Relaxed structures from a DFT study of gaseous ZrF4(PMe3); name: tetrafluoro(trimethylphosphine)zirconium

They can include metastable forms and fragments. An ion may have rearranged or come apart. Learned potentials proposed many of the starting structures.

The neutral form of ZrF4(PMe3) (3 C, 4 F, 9 H, 1 P and 1 Zr atoms, singlet), relaxed in ωB97X-D3(BJ):
18
pbc="F F F"
Zr -0.552 0.685 2.383
F 1.365 0.579 2.527
F -1.509 -0.984 2.294
F -1 1.229 4.174
F -1.277 2.176 1.399
C 0.93 -1.667 -0.401
P 0.064 -0.077 -0.239
C 1.126 1.101 -1.127
C -1.394 -0.253 -1.31
H 1.877 -1.619 0.155
H 1.137 -1.912 -1.454
H 0.31 -2.46 0.043
H 1.327 0.772 -2.158
H 0.632 2.083 -1.146
H 2.078 1.205 -0.585
H -1.115 -0.54 -2.335
H -2.06 -1.019 -0.885
H -1.938 0.702 -1.333

The cation of ZrF4(PMe3) (3 C, 4 F, 9 H, 1 P and 1 Zr atoms, charge +1, doublet), relaxed in ωB97X-D3(BJ):
18
pbc="F F F"
Zr -0.602 0.727 2.604
F 1.261 0.448 2.291
F -1.423 -0.898 2.028
F -1.024 1.221 4.371
F -1.116 2.014 1.291
C 0.968 -1.701 -0.359
P 0.12 -0.137 -0.503
C 1.148 1.174 -1.144
C -1.465 -0.258 -1.312
H 1.884 -1.564 0.235
H 1.231 -2.067 -1.366
H 0.308 -2.428 0.136
H 1.42 0.944 -2.189
H 0.592 2.122 -1.108
H 2.06 1.252 -0.536
H -1.315 -0.556 -2.365
H -2.078 -1.013 -0.799
H -1.969 0.719 -1.275

The anion of ZrF4(PMe3) (3 C, 4 F, 9 H, 1 P and 1 Zr atoms, charge -1, doublet), relaxed in ωB97X-D3(BJ):
18
pbc="F F F"
Zr -0.519 0.667 2.385
F 1.381 1.316 2.351
F -2.125 -0.506 2.112
F -0.769 0.889 4.354
F -1.165 2.097 1.068
C 0.927 -1.785 -0.56
P 0.108 -0.204 -0.133
C 1.171 1.016 -0.977
C -1.374 -0.247 -1.196
H 1.9 -1.83 -0.05
H 1.075 -1.899 -1.648
H 0.311 -2.616 -0.185
H 1.341 0.774 -2.039
H 0.679 1.995 -0.881
H 2.13 1.071 -0.441
H -1.137 -0.45 -2.254
H -2.06 -1.015 -0.808
H -1.873 0.728 -1.097

The neutral form of ZrF3(PMe3) (3 C, 3 F, 9 H, 1 P and 1 Zr atoms, doublet), relaxed in ωB97X-D3(BJ):
17
pbc="F F F"
Zr -1.352 -2.14 0.655
F 0.104 -3.018 -0.302
F -1.392 -1.24 2.385
F -3.047 -3.025 0.297
C 1.618 0.208 0.792
P 0.008 0.085 -0.051
C -0.804 1.66 0.346
C 0.433 0.211 -1.812
H 2.222 -0.677 0.541
H 1.452 0.217 1.88
H 2.165 1.117 0.499
H -0.162 2.519 0.099
H -1.041 1.676 1.42
H -1.747 1.738 -0.215
H -0.489 0.268 -2.408
H 1.054 1.097 -2.017
H 0.978 -0.697 -2.108

The cation of ZrF3(PMe3) (3 C, 3 F, 9 H, 1 P and 1 Zr atoms, charge +1, singlet), relaxed in ωB97X-D3(BJ):
17
pbc="F F F"
Zr -1.204 -2.09 0.706
F 0.053 -3.41 0.255
F -1.458 -1.771 2.538
F -2.729 -1.982 -0.382
C 1.693 0.27 0.758
P 0.079 0.128 -0.039
C -0.873 1.603 0.387
C 0.347 0.149 -1.825
H 2.322 -0.592 0.492
H 1.573 0.304 1.851
H 2.191 1.194 0.424
H -0.329 2.502 0.061
H -1.025 1.651 1.475
H -1.853 1.577 -0.112
H -0.618 0.103 -2.351
H 0.868 1.076 -2.112
H 0.961 -0.713 -2.125

The anion of ZrF3(PMe3) (3 C, 3 F, 9 H, 1 P and 1 Zr atoms, charge -1, singlet), relaxed in ωB97X-D3(BJ):
17
pbc="F F F"
Zr 2.184 1.448 -0.59
F 1.625 0.822 -2.398
F 1.356 2.496 0.893
F 4.115 1.884 -0.652
C -0.258 -0.359 1.786
P -0.025 -0.034 0.005
C -0.083 -1.702 -0.736
C -1.709 0.583 -0.441
H 0.618 -0.908 2.159
H -1.18 -0.929 1.99
H -0.291 0.611 2.305
H 0.798 -2.265 -0.397
H -1.005 -2.245 -0.47
H -0.011 -1.593 -1.829
H -1.861 1.564 0.037
H -2.517 -0.101 -0.129
H -1.756 0.725 -1.532
